Relaxed crystal structures

Ba2AlV2F11 (P32), relaxed in r2SCAN+U:
{"group": "P3_2", "cell": {"a": 7.365, "c": 14.222}, "sites": [["Ba", "3a", 0.0089, 0.1352, 0], ["Ba", "3a", 0.1604, 0.5201, 0.5319], ["Al", "3a", 0.4977, 0.1667, 0.1271], ["V", "3a", 0.0125, 0.6747, 0.1193], ["V", "3a", 0.4406, 0.1542, 0.6111], ["F", "3a", -0.0124, 0.6011, 0.258], ["F", "3a", 0.0236, 0.7571, 0.9795], ["F", "3a", 0.1021, 0.4226, 0.8353], ["F", "3a", 0.135, 0.0317, 0.8225], ["F", "3a", 0.1465, 0.3552, 0.309], ["F", "3a", 0.1517, 0.5061, 0.0809], ["F", "3a", 0.2959, 0.2314, 0.1358], ["F", "3a", 0.4334, 0.0722, 0.0137], ["F", "3a", 0.4143, 0.2658, 0.469], ["F", "3a", 0.548, 0.225, 0.7568], ["F", "3a", 0.5462, 0.2362, 0.2503]]}

KCaV2F9 (C2221), relaxed in r2SCAN+U:
{"group": "C222_1", "cell": {"a": 7.351, "b": 12.578, "c": 23.367}, "sites": [["K", "4b", 0, 0.012, 0.25], ["K", "8c", 0.0159, 0.022, 0.9158], ["Ca", "4a", 0.5118, 0, 0], ["Ca", "8c", 0.2489, 0.2542, 0.6665], ["V", "8c", -0.0035, 0.4949, 0.169], ["V", "8c", 0.2355, 0.2486, 0.4974], ["V", "8c", 0.2495, 0.2437, 0.3354], ["F", "4b", 0, 0.5298, 0.25], ["F", "8c", -0.0191, 0.4639, 0.0907], ["F", "8c", 0.015, 0.2971, 0.0132], ["F", "8c", 0.0405, 0.1624, 0.3565], ["F", "8c", 0.0482, 0.167, 0.818], ["F", "8c", 0.0563, 0.3451, 0.3129], ["F", "8c", 0.0508, 0.3565, 0.8524], ["F", "8c", 0.1861, 0.2145, 0.5753], ["F", "8c", 0.2131, 0.1014, 0.4774], ["F", "8c", 0.2311, 0.1962, 0.2584], ["F", "8c", 0.2231, 0.213, 0.9163], ["F", "8c", 0.2469, 0.4513, 0.6673], ["F", "8c", 0.2407, 0.4426, 0.1721], ["F", "8c", 0.2708, 0.3956, 0.5146]]}

NaSrVF6 (P212121), relaxed in r2SCAN+U:
{"group": "P2_12_12_1", "cell": {"a": 5.407, "b": 9.296, "c": 10.322}, "sites": [["Na", "4a", 0.0408, 0.149, 0.0866], ["Sr", "4a", 0.0053, 0.6862, 0.8209], ["V", "4a", 0.0414, 0.502, 0.124], ["F", "4a", 0.1412, 0.9924, 0.536], ["F", "4a", 0.1502, 0.8372, 0.3143], ["F", "4a", 0.2078, 0.6439, 0.5869], ["F", "4a", 0.2052, 0.1208, 0.2952], ["F", "4a", 0.2239, 0.6618, 0.043], ["F", "4a", 0.2297, 0.5263, 0.2841]]}

LiMnVF6 (P321), relaxed in r2SCAN+U:
{"group": "P321", "cell": {"a": 8.702, "c": 4.65}, "sites": [["Li", "1a", 0, 0, 0], ["Li", "2d", "1/3", "2/3", 0.5066], ["Mn", "3e", 0.6457, 0, 0], ["V", "3f", 0.314, 0, 0.5], ["F", "6g", 0.1094, 0.5314, 0.2735], ["F", "6g", 0.107, 0.2206, 0.2421], ["F", "6g", 0.2184, 0.7787, 0.7255]]}

LiMnVF6 (P321), relaxed in r2SCAN+U:
{"group": "P321", "cell": {"a": 8.759, "c": 4.71}, "sites": [["V", "1a", 0, 0, 0], ["V", "2d", "1/3", "2/3", 0.4988], ["Mn", "3e", 0.6397, 0, 0], ["Li", "3f", 0.2987, 0, 0.5], ["F", "6g", 0.1212, 0.5433, 0.2699], ["F", "6g", 0.1119, 0.2142, 0.2268], ["F", "6g", 0.2212, 0.7691, 0.724]]}

Cs3VF8 (P63mc), relaxed in r2SCAN+U:
{"group": "P6_3mc", "cell": {"a": 8.679, "c": 7.631}, "sites": [["Cs", "6c", 0.1565, 0.8435, 0], ["V", "2b", "1/3", "2/3", 0.4672], ["F", "2a", 0, 0, 0.2553], ["F", "2b", "1/3", "2/3", 0.9578], ["F", "6c", 0.2354, 0.7646, 0.5994], ["F", "6c", 0.4306, 0.5694, 0.3324]]}

Cs3VF8 (P63mc), relaxed in r2SCAN+U:
{"group": "P6_3mc", "cell": {"a": 8.787, "c": 6.911}, "sites": [["Cs", "6c", 0.1614, 0.8386, 0], ["V", "2b", "1/3", "2/3", 0.4959], ["F", "2a", 0, 0, 0.2517], ["F", "2b", "1/3", "2/3", 0.766], ["F", "6c", 0.2162, 0.7838, 0.5635], ["F", "6c", 0.4262, 0.5738, 0.3183]]}

Cs3VF8 (P63mc), relaxed in r2SCANh:
{"group": "P6_3mc", "cell": {"a": 8.777, "c": 6.901}, "sites": [["Cs", "6c", 0.1614, 0.8386, 0], ["V", "2b", "1/3", "2/3", 0.4957], ["F", "2a", 0, 0, 0.2515], ["F", "2b", "1/3", "2/3", 0.7646], ["F", "6c", 0.2167, 0.7833, 0.5629], ["F", "6c", 0.4257, 0.5743, 0.3186]]}

Ba4CaCu2V4F28 (C2), relaxed in r2SCAN+U:
{"group": "C2", "cell": {"a": 13.881, "b": 5.339, "c": 14.839, "beta": 92.15}, "sites": [["Ba", "4c", 0.1841, 0, 0.371], ["Ba", "4c", 0.1871, 0.1314, 0.8724], ["Ca", "2a", 0, 0.6378, 0], ["Cu", "4c", 0.0072, 0.5559, 0.2527], ["V", "4c", 0.1219, 0.0295, 0.6288], ["V", "4c", 0.1227, 0.0803, 0.1235], ["F", "4c", 0.0037, 0.1158, 0.5948], ["F", "4c", 0.0068, -0.0137, 0.9058], ["F", "4c", 0.0488, 0.4958, 0.8632], ["F", "4c", 0.068, 0.6229, 0.3618], ["F", "4c", 0.0866, 0.2594, 0.2347], ["F", "4c", 0.0753, 0.8569, 0.7315], ["F", "4c", 0.1214, 0.3544, 0.0398], ["F", "4c", 0.1408, 0.7481, 0.5641], ["F", "4c", 0.1413, 0.7927, 0.2003], ["F", "4c", 0.1324, 0.3237, 0.7025], ["F", "4c", 0.16, 0.8561, 0.0233], ["F", "4c", 0.1799, 0.2082, 0.537], ["F", "4c", 0.2432, 0.9709, 0.6811], ["F", "4c", 0.2453, 0.6491, 0.8483]]}
